Relaxed crystal structures

Ga2GeS (I-42d), relaxed in HSEsol:
{"group": "I-42d", "cell": {"a": 5.543, "c": 11.245}, "sites": [["Ga", "8d", 0.2457, 0.25, 0.125], ["Ge", "4a", 0, 0, 0], ["S", "4b", 0, 0, 0.5]]}

Ag2HgGeSeS3 (Pmn21), relaxed in r2SCAN:
{"group": "Pmn2_1", "cell": {"a": 7.871, "b": 7.198, "c": 6.764}, "sites": [["Ag", "4b", 0.261, 0.1561, 0], ["Hg", "2a", 0, 0.3687, 0.4787], ["Ge", "2a", 0, 0.6753, 0.9805], ["Se", "2a", 0, 0.3639, 0.8698], ["S", "2a", 0, 0.6838, 0.311], ["S", "4b", 0.231, 0.8264, 0.871]]}
